Relaxed point defects in BiOS (Cmce)

Each is one defect in a periodic cell, named by the atoms that it adds and removes. Nearby atoms may have rearranged, and its site needn't be the most stable one. Unless it was free, the lattice is the bulk crystal's, which may come from another functional.

Bi in place of one O atom (Bi25O23S24, charge +4, atomic moments summing to 0.7 μB), loosely relaxed in r2SCAN:
72
Lattice="0 0 11.6001 -6.5088 -8.7416 5.8 6.5088 -8.7416 5.8" pbc="T T T"
S -0.003 -2.321 2.133
S -0.031 -3.628 3.72
O 3.261 -4.485 4.346
S 0.017 -6.68 5.101
S -0.071 -0.802 5.169
Bi 2.1 -3.012 5.87
S -0.033 -5.038 6.316
O 3.322 -10.136 7.229
O 3.366 -7.253 7.245
O -3.309 -10.199 7.327
S -0.04 -2.242 7.837
S 0.048 -8.202 7.901
Bi -3.793 -6.034 8.462
Bi 2.091 -11.583 8.623
Bi -2.094 -11.658 8.69
Bi 4.486 -8.745 8.706
Bi 2.362 -5.855 8.702
Bi -0.864 -5.834 8.726
Bi -4.68 -9.151 8.925
S 0.008 -3.386 9.527
S -0.032 -9.382 9.577
O 3.168 -13.141 9.966
O 3.232 -10.256 10.096
O 3.304 -7.369 10.128
O -3.331 -10.375 10.176
O -3.554 -7.498 10.251
S 0.017 -12.406 10.847
S -0.024 -0.779 10.981
S 0.007 -6.679 11.141
Bi 1.863 -14.444 11.166
Bi -2.019 -14.594 11.55
Bi 4.34 -11.649 11.6
Bi -2.185 -8.724 11.627
Bi 2.093 -8.735 11.577
Bi -2.063 -2.797 11.617
Bi 2.105 -2.903 11.669
S 0.139 -16.699 12.316
S 0.003 -10.918 12.257
S -0.012 -4.991 12.288
O 2.985 -12.873 12.916
O -3.158 -13.111 13.055
O -3.287 -10.158 13.067
O 3.272 -10.104 13.051
O -3.301 -7.224 13.087
O 3.241 -7.248 13.096
S -0.114 -8.106 13.716
S -0.079 -13.82 13.799
Bi 1.982 -11.505 14.441
Bi -2.057 -5.84 14.437
Bi -2.008 -11.669 14.531
Bi -4.434 -8.778 14.476
Bi 4.421 -8.743 14.453
Bi 2.087 -5.832 14.514
S -0.114 -15.221 15.313
S -0.117 -9.37 15.336
O 2.881 -13.263 15.743
O -3.25 -7.326 15.849
O -3.174 -13.182 15.919
O 3.248 -10.216 15.911
O 3.284 -7.343 15.947
O -3.217 -10.25 15.993
S -0.124 -12.383 16.762
Bi -2.055 -8.845 17.267
Bi 2.135 -8.712 17.355
Bi -2.037 -14.544 17.453
Bi 1.969 -14.542 17.547
S 0.006 -16.734 18.101
S -0.163 -10.811 18.075
O 3.24 -13.029 18.791
O -3.257 -13.063 18.905
S -0.026 -13.831 19.524
S 0.027 -15.274 20.981

Bi in place of one S atom (Bi25O24S23, charge -1), loosely relaxed in r2SCAN:
72
Lattice="0 0 11.6001 -6.5088 -8.7416 5.8 6.5088 -8.7416 5.8" pbc="T T T"
S -0.005 -2.152 2.28
S -0.01 -3.684 3.686
O -3.235 -4.425 4.292
O 3.221 -4.424 4.263
S 0.001 -6.666 5.018
S -0.005 -0.701 5.091
Bi -2.06 -8.729 5.806
Bi 2.053 -8.727 5.816
Bi -2.064 -2.918 5.803
Bi 2.065 -2.918 5.815
S -0.004 -5.233 6.484
O 3.164 -7.225 7.23
O -3.248 -10.169 7.253
O 3.23 -10.168 7.28
O -3.167 -7.225 7.253
S -0.007 -2.314 7.807
S -0.001 -8.009 8.035
Bi -2.059 -11.68 8.722
Bi 2.053 -11.684 8.711
Bi -4.406 -8.771 8.697
Bi 4.396 -8.772 8.723
Bi -2.036 -5.812 8.702
Bi 2.031 -5.817 8.693
S -0.001 -3.762 9.264
S 0.001 -9.454 9.498
O -3.176 -10.308 10.217
O 3.18 -10.306 10.191
O -3.24 -7.309 10.172
O 3.225 -7.31 10.189
O -3.24 -4.382 10.178
O 3.241 -4.392 10.15
S 0.019 -0.984 10.597
S -0.006 -12.444 10.898
S 0 -6.482 10.903
Bi -2.116 -14.574 11.578
Bi 2.107 -14.588 11.584
Bi -2.069 -8.739 11.604
Bi 2.061 -8.746 11.62
Bi -2.093 -2.894 11.592
Bi 2.09 -2.906 11.589
S -0.002 -10.95 12.311
Bi -0.013 -16.725 12.384
S -0.015 -5.024 12.35
O 3.264 -7.219 13.049
O -3.297 -13.022 13.085
O 3.3 -13.027 13.082
O -3.276 -10.12 13.056
O 3.273 -10.115 13.077
O -3.268 -7.207 13.064
S -0.006 -8.031 13.699
S -0.004 -13.804 13.853
Bi 2.083 -11.651 14.508
Bi -2.076 -11.644 14.514
Bi -4.448 -8.738 14.501
Bi 4.44 -8.735 14.511
Bi -2.07 -5.807 14.483
Bi 2.067 -5.813 14.468
S -0.005 -9.475 15.164
S -0.003 -15.265 15.309
O -3.256 -7.34 15.935
O 3.241 -7.331 15.946
O -3.241 -10.244 15.97
O 3.244 -10.24 15.954
S -0.003 -12.291 16.667
Bi -2.089 -14.567 17.388
Bi 2.087 -14.573 17.399
S -0.011 -10.863 18.146
S -0.008 -16.756 18.17
O -3.251 -13.059 18.847
O 3.251 -13.052 18.835
S -0.005 -13.848 19.48
S 0.002 -15.204 21.062

O in place of one Bi atom (Bi23O25S24, charge -1), loosely relaxed in r2SCAN:
72
Lattice="0 0 11.6001 -6.5088 -8.7416 5.8 6.5088 -8.7416 5.8" pbc="T T T"
S -0.159 -2.294 2.144
S 0.036 -3.712 3.615
O 3.262 -4.428 4.312
O -3.196 -4.345 4.364
S 0.003 -6.678 5.045
S 0.029 -0.681 5.045
Bi -2.011 -2.893 5.768
Bi 2.105 -2.88 5.787
S 0.042 -5.234 6.479
O 3.298 -10.139 7.239
O 3.277 -7.225 7.214
O -3.589 -10.571 7.41
O -2.646 -9.398 7.545
O -3.65 -6.796 7.52
S 0.046 -8.017 7.946
S 0.017 -2.224 7.949
Bi -4.382 -8.525 8.617
Bi 2.1 -5.885 8.636
Bi -2.123 -5.752 8.637
Bi -2.094 -11.601 8.714
Bi 2.133 -11.625 8.661
Bi 4.507 -8.741 8.705
S 0.122 -9.447 9.372
S 0.001 -3.691 9.379
O 3.319 -10.212 10.118
O 3.312 -7.344 10.141
O -3.273 -4.456 10.114
O 3.294 -4.476 10.127
O -3.272 -7.362 10.193
O -3.138 -10.315 10.274
S 0.006 -12.259 10.848
S 0.063 -6.646 10.832
S -0.025 -0.723 10.864
Bi -2.073 -14.566 11.549
Bi 2.052 -14.542 11.531
Bi 2.021 -3.047 11.454
Bi -2.11 -8.747 11.62
Bi 2.159 -8.74 11.579
Bi -2.066 -2.929 11.633
S -0.002 -16.72 12.28
S 0.03 -10.838 12.304
S -0.02 -5.219 12.287
O 3.374 -12.935 13.036
O -3.272 -10.095 13.034
O 3.311 -10.123 13.029
O 3.305 -7.265 13.027
O -3.221 -7.226 13.025
O 3.257 -4.451 12.996
O -3.274 -13.003 13.058
S -0.013 -13.749 13.752
S 0.038 -8.054 13.817
Bi -2.143 -11.632 14.516
Bi 2.123 -11.63 14.483
Bi 4.469 -8.739 14.493
Bi 2.109 -5.815 14.456
Bi -4.431 -8.776 14.614
Bi -2.135 -5.897 14.575
S 0.021 -15.203 15.193
S -0.003 -9.492 15.245
O -3.523 -10.464 15.767
O -3.435 -7.151 15.839
O 3.27 -10.255 15.916
O 3.296 -7.341 15.953
S 0.058 -12.283 16.689
Bi -2.05 -14.56 17.408
Bi 2.104 -14.601 17.408
Bi 2.083 -8.753 17.374
S 0.013 -16.747 18.137
S 0.03 -10.851 18.132
O 3.261 -13.06 18.822
S 0.016 -13.763 19.552
S -0.124 -15.19 21.017

O in place of one Bi atom (Bi23O25S24, charge -3), loosely relaxed in r2SCAN:
72
Lattice="0 0 11.6001 -6.5088 -8.7416 5.8 6.5088 -8.7416 5.8" pbc="T T T"
S -0.19 -2.352 2.233
S 0.057 -3.739 3.744
S -0.009 -0.805 5.135
S -0.9 -6.659 5.377
S 0.961 -5.929 5.742
Bi 2.089 -8.758 5.813
Bi -4.318 -5.928 5.782
Bi -2.172 -3.029 5.772
O -1.815 -5.588 6.161
O 3.271 -10.181 7.289
O 3.417 -7.277 7.318
O -3.43 -10.35 7.389
O -3.603 -7.122 7.538
S -0.013 -2.412 7.746
S 0.152 -8.007 8.003
Bi 2.013 -11.669 8.637
Bi -2.076 -11.601 8.626
Bi -2.195 -5.865 8.647
Bi -4.466 -8.785 8.655
Bi 4.443 -8.805 8.732
Bi 2.096 -5.96 8.717
S -0.01 -3.79 9.268
S 0.052 -9.447 9.464
O 3.202 -13.103 10.035
O -3.126 -13.151 10.054
O -3.288 -4.518 10.141
O 3.326 -4.517 10.113
O -3.143 -10.261 10.206
O 3.192 -10.247 10.192
O -3.268 -7.432 10.178
O 3.235 -7.386 10.166
S 0.052 -6.541 10.857
S 0.03 -0.913 10.866
S 0.031 -12.372 10.969
Bi -1.986 -14.549 11.611
Bi -4.351 -11.624 11.586
Bi 2.042 -8.77 11.606
Bi -2.071 -8.73 11.593
Bi -2.1 -3.012 11.577
Bi 2.091 -2.89 11.612
S 0.01 -16.886 12.264
S 0.024 -5.069 12.292
S 0.034 -10.884 12.388
O -3.208 -13.011 13.033
O -3.248 -10.117 12.996
O -3.229 -7.256 12.999
O 3.097 -12.923 13.104
O 3.191 -10.121 13.119
O 3.316 -7.262 13.074
S -0.032 -13.96 13.702
S 0.059 -7.917 13.875
Bi 1.98 -11.573 14.498
Bi 4.43 -8.765 14.48
Bi -2.121 -5.899 14.496
Bi 2.167 -5.824 14.517
Bi -2.113 -11.71 14.559
Bi -4.398 -8.816 14.557
S -0.037 -15.336 15.225
S 0.045 -9.323 15.381
O -3.467 -10.464 15.742
O -3.36 -7.251 15.768
O 3.303 -7.403 15.91
O 3.256 -10.291 15.965
S -0.005 -12.431 16.725
Bi -2.034 -14.586 17.407
Bi 2.046 -14.628 17.378
S -0.01 -16.777 18.124
S 0.036 -10.909 18.106
O 3.139 -13.046 18.745
O -3.174 -13.124 18.819
S 0.026 -13.923 19.591
S -0.061 -15.287 21.129

O in place of one Bi atom (Bi23O25S24, charge -5), loosely relaxed in r2SCAN:
72
Lattice="0 0 11.6001 -6.5088 -8.7416 5.8 6.5088 -8.7416 5.8" pbc="T T T"
S -0.159 -2.312 2.22
S 0.082 -3.708 3.706
O 3.264 -4.461 4.341
S 0.414 -6.625 5.066
S -0.06 -0.827 5.093
O -2.184 -5.624 5.597
Bi -2.12 -3.376 5.67
Bi 2.157 -2.943 5.818
Bi -4.334 -6.052 5.855
S 0.457 -5.158 6.483
O 3.27 -7.23 7.242
O 3.301 -10.162 7.291
O -3.414 -10.314 7.406
O -3.577 -7.138 7.567
S -0.038 -2.328 7.848
S 0.103 -7.997 7.951
Bi 1.996 -11.602 8.538
Bi -2.079 -11.589 8.622
Bi -4.444 -8.813 8.743
Bi -2.133 -5.885 8.668
Bi 2.082 -5.945 8.721
Bi 4.441 -8.846 8.795
S -0.035 -9.406 9.442
S 0.036 -3.672 9.405
O 3.137 -12.998 9.76
O 3.197 -10.232 10.126
O -3.168 -7.438 10.128
O -3.163 -10.253 10.2
O 3.268 -7.383 10.158
O -3.171 -4.612 10.163
S -0.005 -12.44 10.917
S 0.011 -6.559 10.892
S 0.03 -0.838 10.894
Bi -2.083 -3.031 11.539
Bi -1.995 -14.553 11.638
Bi 2.067 -8.817 11.59
Bi -2.032 -8.688 11.647
Bi 2.079 -2.903 11.604
S -0.007 -16.823 12.298
S 0.035 -10.935 12.311
S -0.03 -5.093 12.329
O -3.217 -7.258 13.032
O 3.337 -7.286 13.047
O -3.137 -12.984 13.077
O -3.175 -10.129 13.056
O 3.166 -12.962 13.159
O 3.078 -10.076 13.186
S -0.051 -13.956 13.725
S 0.11 -8.049 13.767
Bi 4.438 -8.782 14.447
Bi 1.981 -11.566 14.464
Bi -4.468 -8.869 14.49
Bi 2.146 -5.883 14.514
Bi -2.084 -11.67 14.575
Bi -2.035 -6.047 15.013
S -0.03 -15.307 15.27
S 0.061 -9.44 15.284
O -3.512 -10.467 15.737
O -3.46 -7.448 15.844
O 3.265 -10.382 15.938
O 3.282 -7.462 15.891
O -3.185 -13.194 15.957
S 0.005 -12.439 16.755
Bi -2.019 -14.559 17.404
Bi 2.074 -8.77 17.402
Bi 2.109 -14.603 17.462
S -0.062 -16.798 18.077
S -0.147 -10.859 18.064
O 3.005 -12.909 18.599
O -3.163 -13.092 18.831
S 0.014 -13.937 19.522
S -0.131 -15.306 21.047

O in place of one Bi atom (Bi23O25S24, charge -7), loosely relaxed in r2SCAN:
72
Lattice="0 0 11.6001 -6.5088 -8.7416 5.8 6.5088 -8.7416 5.8" pbc="T T T"
S -0.104 -2.2 2.137
S 0.141 -3.58 3.637
O 3.149 -4.471 4.519
S 0.443 -6.595 5.051
S 0.017 -0.767 5.188
O -2.429 -6.484 5.733
Bi -2.053 -2.936 5.765
Bi 2.137 -2.908 5.836
S 0.244 -5.135 6.458
O 3.225 -7.263 7.249
O 3.324 -10.175 7.258
O -3.392 -10.226 7.377
O -3.024 -4.217 7.367
O -3.966 -6.882 7.798
S 0.142 -8.054 7.961
S 0.023 -2.286 8.019
Bi -2.163 -5.965 8.455
Bi -2.061 -11.523 8.557
Bi 2.103 -11.703 8.664
Bi -4.495 -8.757 8.746
Bi 4.452 -8.785 8.672
Bi 2.052 -5.886 8.751
S 0.023 -9.541 9.37
S 0.024 -3.757 9.45
O 3.357 -10.163 10.08
O 3.273 -7.352 10.116
O -3.165 -10.32 10.198
O -3.177 -7.581 10.157
O -3.079 -4.707 10.161
O 3.317 -4.521 10.173
O 3.058 -12.809 10.33
S -0.22 -12.433 10.816
S 0.021 -0.681 10.771
S 0.098 -6.566 10.884
Bi 2.097 -14.517 11.563
Bi -1.998 -8.8 11.581
Bi 2.088 -8.756 11.59
Bi -4.296 -5.935 11.639
Bi -2.016 -3.11 11.578
Bi -2.059 -14.49 11.71
Bi 2.086 -2.897 11.654
S 0.002 -16.72 12.223
S 0.124 -11.11 12.344
S 0.032 -5.202 12.423
O -3.102 -7.317 12.845
O 3.279 -7.357 12.899
O -3.075 -10.234 12.985
O 3.222 -10.214 12.994
O -3.219 -13.043 13.144
S 0.27 -8.059 13.764
S -0.132 -13.905 13.909
Bi 2.13 -11.7 14.481
Bi 4.544 -8.841 14.463
Bi -2.047 -11.699 14.606
Bi -4.084 -8.732 14.599
Bi 2.253 -5.896 14.57
S 0.272 -9.588 15.125
Bi -2.091 -6.607 15.181
S -0.082 -15.367 15.336
O -4.38 -6.599 15.339
O -3.37 -10.53 15.91
O 3.377 -10.486 15.895
O 3.3 -7.549 15.926
S 0.066 -12.312 16.649
Bi -2.022 -14.609 17.396
Bi 2.076 -8.806 17.415
S -0.025 -10.868 18.098
S -0.013 -16.759 18.202
O 3.05 -12.958 18.655
O -3.176 -13.056 18.808
S 0.031 -13.79 19.414
S -1.011 -14.974 20.698

O in place of one Bi atom (Bi23O25S24, charge -2, atomic moments summing to 0.7 μB), loosely relaxed in r2SCAN:
72
Lattice="0 0 11.6001 -6.5088 -8.7416 5.8 6.5088 -8.7416 5.8" pbc="T T T"
S -0.166 -2.242 2.146
S 0.031 -3.67 3.607
O 3.256 -4.424 4.311
O -3.184 -4.356 4.383
S 0.024 -6.607 5.029
S 0.03 -0.682 5.037
Bi -2.024 -2.891 5.765
Bi 2.118 -2.881 5.782
S 0.052 -5.175 6.488
O 3.266 -10.131 7.243
O 3.256 -7.214 7.208
O -3.55 -10.57 7.394
O -3.632 -6.81 7.521
O -2.607 -9.405 7.557
S 0.086 -7.983 7.97
S 0.02 -2.186 7.952
Bi 2.09 -11.623 8.649
Bi -4.36 -8.541 8.626
Bi 2.069 -5.9 8.646
Bi -2.114 -5.746 8.639
Bi -2.068 -11.61 8.707
Bi 4.485 -8.75 8.705
S 0.148 -9.444 9.387
S -0.008 -3.66 9.377
O 3.304 -10.213 10.126
O 3.274 -7.34 10.137
O -3.259 -4.469 10.125
O 3.299 -4.467 10.136
O -3.248 -7.373 10.19
O -3.116 -10.313 10.268
S -0.002 -12.303 10.834
S 0.058 -6.582 10.834
S -0.032 -0.728 10.859
Bi 2.033 -3.041 11.441
Bi 2.057 -14.546 11.542
Bi -2.079 -14.572 11.558
Bi -2.074 -8.744 11.62
Bi 2.118 -8.737 11.576
Bi -2.08 -2.92 11.629
S -0.013 -16.738 12.29
S 0.029 -10.89 12.307
S -0.024 -5.164 12.306
O -3.249 -12.99 13.041
O 3.356 -12.945 13.023
O -3.246 -10.085 13.03
O 3.274 -10.127 13.037
O 3.293 -7.263 13.026
O -3.198 -7.224 13.021
O 3.273 -4.45 12.992
S -0.029 -13.791 13.753
S 0.042 -8.03 13.806
Bi -2.12 -11.637 14.509
Bi 2.085 -11.622 14.475
Bi 4.441 -8.736 14.495
Bi 2.088 -5.812 14.466
Bi -4.416 -8.771 14.6
Bi -2.114 -5.894 14.585
S 0.025 -15.255 15.188
S 0.033 -9.503 15.218
O -3.509 -10.46 15.753
O -3.416 -7.152 15.838
O 3.243 -10.266 15.923
O 3.259 -7.342 15.946
S 0.071 -12.335 16.685
Bi -2.052 -14.564 17.416
Bi 2.107 -14.598 17.407
Bi 2.012 -8.748 17.376
S 0.011 -16.76 18.139
S 0.071 -10.911 18.153
O 3.238 -13.055 18.816
S 0.013 -13.813 19.567
S -0.126 -15.249 21.025

O in place of one S atom (Bi24O25S23, charge -2), loosely relaxed in r2SCAN:
72
Lattice="0 0 11.6001 -6.5088 -8.7416 5.8 6.5088 -8.7416 5.8" pbc="T T T"
S -0.035 -2.051 2.059
S 0.088 -3.47 3.569
O -3.172 -4.384 4.332
O 3.19 -4.448 4.322
S 0.026 -0.759 5.103
S -0.001 -6.485 5.158
Bi 2.094 -2.915 5.75
Bi 1.9 -8.747 5.832
Bi -4.409 -6.164 5.806
Bi 4.359 -5.957 5.774
Bi -2.091 -2.899 5.812
O -4.566 -8.429 6.105
S 0.02 -4.96 6.543
O 3.122 -7.207 7.28
O -3.155 -4.242 7.336
O -3.102 -10.272 7.391
O 3.034 -10.206 7.355
O -3.085 -7.003 7.451
S -0.001 -8.086 7.896
S -0.021 -2.031 8.114
Bi -4.418 -8.681 8.368
Bi 4.339 -8.78 8.622
Bi 2.039 -5.835 8.727
Bi -2.011 -11.704 8.773
Bi 2.053 -11.746 8.766
Bi -2.025 -5.674 8.803
S -0.006 -9.447 9.441
S -0.006 -3.349 9.691
O 3.223 -10.281 10.14
O 3.218 -7.344 10.106
O -3.206 -7.268 10.172
O 3.196 -4.442 10.188
O -3.117 -10.354 10.261
S -0.047 -12.464 10.949
S 0.101 -6.567 10.918
Bi -2.069 -8.744 11.508
Bi 2.07 -8.75 11.642
Bi 2.121 -2.965 11.626
S 0.041 -5.005 12.248
S -0.105 -10.928 12.308
O 3.192 -7.199 12.994
O -3.242 -13.051 13.08
O 3.195 -10.168 13.063
O -3.252 -10.088 13.087
O -3.263 -7.204 13.063
S -0.015 -14.147 13.468
S 0.015 -8.047 13.737
Bi 2.053 -11.699 14.428
Bi -4.422 -8.693 14.414
Bi -2.086 -11.648 14.462
Bi 2.006 -5.83 14.46
Bi -2.069 -5.749 14.464
Bi 4.385 -8.752 14.699
S 0.003 -15.524 15.003
S -0.065 -9.394 15.295
O -3.135 -7.255 15.769
O 3.182 -13.135 15.933
O -3.268 -10.314 15.917
O 3.109 -10.328 15.855
O 3.028 -7.312 15.852
S -0.053 -12.545 16.599
S 5.413 -8.844 17.287
Bi -2.101 -14.607 17.425
Bi 2.097 -14.605 17.372
Bi 4.376 -11.432 17.418
Bi -2.313 -8.798 17.351
S -0.051 -11.036 18.007
S 0.064 -16.726 18.099
O -3.184 -13.112 18.833
O 3.2 -13.098 18.88
S 0.002 -13.992 19.645
S -0.084 -15.423 21.148

O in place of one S atom (Bi24O25S23, charge -4), relaxed in r2SCAN:
72
Lattice="0 0 11.6001 -6.5088 -8.7416 5.8 6.5088 -8.7416 5.8" pbc="T T T"
S -0.033 -2.03 2.032
S 0.17 -3.451 3.526
O -3.061 -4.281 4.245
O 3.155 -4.482 4.37
S 0.014 -6.496 5.139
S -0.014 -0.744 5.062
Bi 4.322 -5.85 5.784
Bi -2.11 -2.945 5.82
Bi 2.093 -2.869 5.758
Bi 1.953 -8.711 5.865
O -4.426 -8.604 5.874
Bi -4.662 -6.37 6.085
S 0.008 -4.988 6.536
O -3.008 -10.41 7.211
O 3.131 -7.17 7.265
O -2.86 -7.137 7.289
O 3.103 -10.173 7.393
O -3.185 -4.291 7.364
S 0.105 -8.035 7.969
S -0.066 -2.061 8.09
Bi -4.597 -8.39 8.286
Bi -2.004 -11.686 8.717
Bi 4.347 -8.795 8.733
Bi 2.083 -11.767 8.755
Bi 2.017 -5.858 8.769
Bi -2.031 -5.685 8.772
S -0.012 -9.464 9.437
S -0.048 -3.418 9.633
O -3.334 -7.256 10.079
O 3.168 -7.346 10.115
O 3.259 -10.211 10.162
O 3.245 -4.447 10.174
O -3.036 -10.443 10.298
S -0.056 -12.467 10.948
S 0.063 -6.548 10.897
Bi -2.141 -8.751 11.481
Bi 2.03 -8.773 11.692
S -0.146 -10.928 12.304
S 0.024 -5.026 12.269
O -3.256 -12.998 13.02
O 3.131 -10.237 13.042
O -3.294 -10.007 13.01
O -3.273 -7.152 12.976
O 3.124 -7.216 12.964
O 3.248 -4.384 13.072
S -0.006 -8.058 13.735
S -0.263 -13.908 13.765
Bi -2.059 -5.775 14.436
Bi -2.045 -11.738 14.502
Bi 2.038 -11.698 14.454
Bi -4.343 -8.711 14.486
Bi 1.988 -5.826 14.453
Bi 4.436 -8.754 14.755
S -0.203 -15.288 15.258
S 0.049 -9.439 15.254
O -2.897 -7.46 15.59
O -3.263 -10.345 15.849
O 3.185 -13.154 15.949
O 3.136 -10.359 15.873
O 3.067 -7.306 15.881
S -0.089 -12.437 16.693
S 5.509 -8.919 17.211
Bi -2.224 -8.782 17.327
Bi -2.118 -14.6 17.437
Bi 2.052 -14.578 17.364
Bi 4.414 -11.455 17.416
Bi -4.343 -11.587 17.467
S -0.011 -16.735 18.085
S 0.107 -11.004 18.149
O 3.151 -13.091 18.847
S 0.01 -13.994 19.681
S -0.116 -15.447 21.152

S in place of one Bi atom (Bi23O24S25, charge +1), loosely relaxed in r2SCAN:
72
Lattice="0 0 11.6001 -6.5088 -8.7416 5.8 6.5088 -8.7416 5.8" pbc="T T T"
S 0.139 -2.219 2.125
S 0.108 -3.635 3.618
O 3.256 -4.492 4.333
O -3.183 -4.321 4.358
S 0.044 -6.609 5.023
S 0.11 -0.688 5.052
Bi -2.023 -2.899 5.809
Bi 2.049 -2.907 5.809
S -0.004 -5.159 6.479
O -2.973 -9.895 7.173
O 3.227 -7.298 7.189
O -3.163 -4.257 7.213
O 3.214 -10.189 7.259
O -3.538 -6.941 7.487
S -0.018 -8.053 7.996
S -0.005 -2.165 7.979
Bi 2.165 -11.647 8.739
Bi 4.398 -8.758 8.669
Bi -4.545 -8.486 8.721
Bi 1.997 -5.937 8.676
Bi -2.079 -5.774 8.65
Bi -2.032 -11.752 8.888
S -0.051 -3.656 9.381
S 0.024 -9.503 9.457
O 3.301 -10.266 10.095
O 3.218 -7.399 10.061
O 3.129 -4.51 10.144
O -3.305 -7.353 10.239
O -3.222 -4.444 10.197
O -3.166 -10.35 10.27
S -0.095 -12.417 10.815
S 0.091 -6.568 10.82
S 0.016 -0.661 10.815
Bi -2.089 -14.643 11.59
Bi 2.077 -14.592 11.592
Bi -2.103 -8.804 11.59
Bi 2.068 -8.689 11.592
Bi 1.886 -3.21 11.555
Bi -2.092 -2.91 11.582
S 0.037 -16.717 12.293
S -0.122 -11.049 12.342
S 0.079 -5.115 12.264
O -3.19 -13.1 12.974
O 3.22 -10.16 13.046
O 3.251 -7.245 12.976
O -3.268 -10.13 13.09
O -3.263 -7.196 13.064
S 0.056 -8.014 13.689
S -0.065 -13.826 13.822
Bi -2.008 -11.767 14.319
Bi -4.507 -8.555 14.412
Bi 2.094 -11.589 14.455
Bi 4.444 -8.754 14.503
Bi 1.999 -5.873 14.546
Bi -2.082 -5.853 14.613
S 0.147 -9.521 15.073
S 0.017 -15.313 15.234
O -3.399 -7.101 15.85
O 3.276 -10.296 15.929
O 3.214 -7.387 15.946
O -2.773 -10.257 16.402
S -0.123 -12.26 16.679
Bi -2.134 -14.512 17.441
Bi 2.135 -14.541 17.431
Bi 1.987 -8.731 17.369
S -2.158 -9.502 17.552
S -0.263 -10.783 18.047
S 0.073 -16.792 18.174
O -3.29 -13.063 18.792
O 3.278 -13.068 18.848
S -0.116 -13.801 19.498
S -0.076 -15.302 20.907

S in place of one Bi atom (Bi23O24S25, charge +3), relaxed in r2SCAN:
72
Lattice="0 0 11.6001 -6.5088 -8.7416 5.8 6.5088 -8.7416 5.8" pbc="T T T"
S 0.111 -2.311 2.147
S 0.091 -3.728 3.615
O 3.322 -4.497 4.321
S -0.009 -6.612 5.049
S 0.108 -0.755 5.066
Bi -2.067 -2.91 5.813
Bi 2.096 -2.891 5.841
S -0.012 -5.177 6.473
O 3.253 -10.186 7.244
O -3.017 -9.915 7.157
O 3.284 -7.292 7.213
O -3.566 -6.956 7.475
S -0.042 -7.953 7.957
S 0.011 -2.283 7.969
Bi 2.14 -11.644 8.74
Bi 4.427 -8.765 8.666
Bi -4.54 -8.501 8.71
Bi 2.087 -5.918 8.658
Bi -2.16 -5.772 8.667
Bi -2.025 -11.741 8.901
S 0.017 -9.37 9.412
S -0.008 -3.736 9.388
O 3.266 -13.054 10.14
O 3.266 -10.247 10.117
O 3.258 -7.389 10.095
O 3.2 -4.489 10.129
O -3.332 -7.335 10.223
O -3.153 -10.334 10.268
S -0.061 -12.313 10.815
S 0.045 -6.587 10.836
S 0.042 -0.766 10.823
Bi -2.042 -14.643 11.588
Bi 2.05 -14.604 11.573
Bi -2.131 -8.771 11.591
Bi 2.124 -8.719 11.575
Bi 1.936 -3.228 11.569
Bi -2.124 -2.91 11.597
S 0.038 -5.131 12.248
S 0.025 -16.806 12.281
S -0.094 -10.934 12.329
O -3.178 -13.108 13.001
O 3.297 -12.99 13.023
O 3.261 -10.159 13.036
O 3.308 -7.261 13.005
O 3.222 -4.367 13.011
O -3.285 -10.147 13.078
O -3.313 -7.2 13.06
S 0.038 -7.933 13.73
S -0.05 -13.81 13.802
Bi -2.001 -11.764 14.352
Bi -4.505 -8.56 14.425
Bi 2.089 -11.6 14.466
Bi 4.466 -8.763 14.484
Bi 2.098 -5.877 14.522
Bi -2.134 -5.84 14.584
S 0.097 -9.405 15.119
S 0.004 -15.303 15.212
O -3.423 -7.107 15.838
O 3.252 -10.275 15.942
O 3.199 -13.154 15.963
O 3.266 -7.382 15.955
O -2.795 -10.265 16.396
S -0.116 -12.214 16.693
Bi 2.066 -8.743 17.343
Bi -2.087 -14.541 17.43
Bi 2.079 -14.533 17.427
S -2.205 -9.492 17.546
S -0.246 -10.717 18.034
S 0.054 -16.843 18.168
O 3.236 -13.062 18.838
S -0.099 -13.808 19.522
S -0.07 -15.311 20.93

S in place of one Bi atom (Bi23O24S25, charge -1), relaxed in r2SCAN:
72
Lattice="0 0 11.6001 -6.5088 -8.7416 5.8 6.5088 -8.7416 5.8" pbc="T T T"
S 0.09 -2.227 2.141
S 0.09 -3.651 3.622
O 3.267 -4.471 4.345
O -3.092 -4.384 4.464
S 0.034 -6.573 5.015
S 0.097 -0.677 5.015
Bi 1.955 -8.762 5.824
Bi -2.029 -2.888 5.807
Bi 2.119 -2.892 5.798
S 0.062 -5.145 6.499
O -3.198 -10.052 7.023
O 3.229 -7.262 7.231
O -3.161 -4.256 7.229
O 3.272 -10.165 7.286
O -3.513 -6.94 7.464
S 0.056 -7.999 7.971
S 0.016 -2.14 7.99
Bi -4.475 -8.558 8.614
Bi -2.012 -11.696 8.741
Bi 2.098 -11.631 8.652
Bi 4.448 -8.749 8.721
Bi 2.019 -5.921 8.676
Bi -2.081 -5.774 8.664
S 0.087 -9.509 9.369
S -0.036 -3.636 9.393
O 3.261 -7.334 10.133
O -3.153 -10.315 10.207
O 3.313 -10.198 10.164
O -3.267 -7.371 10.181
O -3.216 -4.491 10.189
O 3.205 -4.448 10.181
S -0.098 -12.37 10.807
S 0.073 -6.56 10.815
S -0.069 -0.693 10.859
Bi -2.091 -14.6 11.6
Bi 2.118 -14.53 11.581
Bi -2.101 -8.769 11.598
Bi 2.097 -8.729 11.601
Bi 1.905 -3.181 11.601
Bi -2.093 -2.906 11.583
S 0.078 -5.136 12.29
S -0.002 -16.767 12.35
S -0.099 -11.025 12.358
O -3.176 -13.027 13.021
O -3.211 -7.26 13.013
O 3.265 -7.239 12.992
O -3.253 -10.118 13.059
O 3.199 -10.14 13.053
S -0.073 -13.799 13.834
S 0.081 -8.032 13.763
Bi -2.037 -11.704 14.46
Bi 2.052 -11.602 14.485
Bi 4.425 -8.74 14.514
Bi -4.475 -8.612 14.488
Bi 2.011 -5.878 14.582
Bi -2.089 -5.821 14.569
S 0.033 -15.33 15.196
S 0.111 -9.551 15.152
O -3.489 -7.021 15.731
O 3.233 -10.326 15.968
O -3.285 -10.077 16.029
O 3.199 -7.382 15.965
S 0.112 -12.365 16.684
S -2.422 -9.474 17.3
Bi -2.103 -14.551 17.431
Bi 2.116 -14.581 17.386
S -0.022 -16.785 18.14
S 0.206 -11.057 18.261
O -3.274 -13.065 18.825
O 3.24 -13.091 18.84
S -0.095 -13.843 19.632
S -0.181 -15.375 20.991
